Relaxed structures: P21/m TiS3(001) on P42/mnm MgF2(100)

5 cells of TiS3(001) on 6 of MgF2(100), with [110] along [001]; the film is strained by +1.3% and −3.1% in the plane and +1.2% along its normal. The learned potential PET-MAD placed the film on the substrate, for up to three pairs of terminations. DFT then relaxed up to 6 Å on each side of the interface, with the rest of the substrate held and the rest of the film rigid, and the same atoms of each slab alone.

The strained slab of P21/m TiS3(001) alone (90 S and 30 Ti atoms), relaxed in r2SCAN+rVV10:
120
Lattice="-6.0533 0 0 -3.0267 -13.759 0 0 0 38.4" pbc="T T F"
S -6.288 -13.504 7.517
S -4.586 -12.383 7.519
S -8.104 -10.752 7.517
S -6.402 -9.631 7.519
S -3.866 -8 7.517
S -2.165 -6.879 7.519
S -5.683 -5.248 7.517
S -3.981 -4.127 7.518
S -1.445 -2.496 7.517
S -5.797 -1.375 7.518
Ti -6.346 -11.567 9.04
Ti -2.108 -8.816 9.04
Ti -3.924 -6.064 9.04
Ti -5.74 -3.312 9.04
Ti -1.503 -0.56 9.04
S -8.463 -12.942 9.911
S -4.226 -10.191 9.911
S -6.042 -7.439 9.911
S -1.805 -4.687 9.911
S -3.621 -1.935 9.911
S -5.437 -12.944 10.832
S -7.253 -10.193 10.832
S -3.016 -7.441 10.832
S -4.832 -4.689 10.832
S -0.594 -1.937 10.832
Ti -3.317 -11.567 11.7
Ti -5.133 -8.816 11.7
Ti -6.949 -6.064 11.7
Ti -2.712 -3.312 11.7
Ti -4.528 -0.56 11.7
S -3.254 -13.518 13.222
S -7.626 -12.367 13.239
S -5.07 -10.766 13.222
S -3.389 -9.615 13.239
S -6.886 -8.014 13.222
S -5.205 -6.863 13.239
S -2.649 -5.262 13.222
S -0.967 -4.111 13.239
S -4.465 -2.51 13.222
S -2.783 -1.359 13.239
S -5.308 -12.89 16.324
S -3.626 -11.743 16.344
S -7.124 -10.139 16.324
S -5.442 -8.992 16.344
S -2.887 -7.387 16.324
S -7.258 -6.24 16.344
S -4.703 -4.635 16.324
S -3.02 -3.488 16.344
S -0.466 -1.883 16.324
S -4.836 -0.736 16.344
Ti -3.563 -13.695 17.863
Ti -5.379 -10.944 17.863
Ti -7.195 -8.192 17.863
Ti -2.958 -5.44 17.863
Ti -4.774 -2.688 17.863
S -7.498 -12.318 18.744
S -3.26 -9.566 18.744
S -5.077 -6.814 18.744
S -6.892 -4.062 18.744
S -2.655 -1.31 18.744
S -4.471 -12.319 19.657
S -6.287 -9.568 19.657
S -2.05 -6.816 19.657
S -3.866 -4.064 19.657
S -5.682 -1.312 19.657
Ti -6.588 -13.692 20.538
Ti -8.405 -10.94 20.538
Ti -4.167 -8.188 20.538
Ti -5.983 -5.437 20.538
Ti -1.746 -2.685 20.538
S -8.342 -12.89 22.06
S -6.66 -11.739 22.077
S -4.104 -10.139 22.06
S -2.423 -8.988 22.077
S -5.92 -7.387 22.06
S -4.239 -6.236 22.077
S -1.683 -4.635 22.06
S -6.055 -3.484 22.077
S -3.499 -1.883 22.06
S -1.818 -0.732 22.077
S -4.342 -12.263 25.162
S -2.66 -11.116 25.181
S -6.158 -9.511 25.162
S -4.476 -8.364 25.181
S -1.921 -6.76 25.162
S -6.292 -5.612 25.181
S -3.737 -4.008 25.162
S -2.054 -2.861 25.181
S -5.553 -1.256 25.162
S -3.87 -0.109 25.181
Ti -8.651 -13.068 26.701
Ti -4.413 -10.316 26.701
Ti -6.229 -7.565 26.701
Ti -1.992 -4.813 26.701
Ti -3.808 -2.061 26.701
S -6.531 -11.695 27.576
S -2.294 -8.943 27.576
S -4.11 -6.191 27.576
S -5.926 -3.439 27.576
S -1.689 -0.688 27.576
S -3.506 -11.694 28.48
S -5.322 -8.942 28.48
S -7.138 -6.19 28.48
S -2.901 -3.439 28.48
S -4.717 -0.687 28.48
Ti -5.628 -13.07 29.361
Ti -7.444 -10.319 29.361
Ti -3.207 -7.567 29.361
Ti -5.023 -4.815 29.361
Ti -0.786 -2.063 29.361
S -7.385 -12.254 30.887
S -5.683 -11.134 30.884
S -3.147 -9.502 30.887
S -7.499 -8.382 30.884
S -4.963 -6.75 30.887
S -3.262 -5.63 30.884
S -6.779 -3.998 30.887
S -5.078 -2.879 30.884
S -2.542 -1.246 30.887
S -0.84 -0.127 30.884
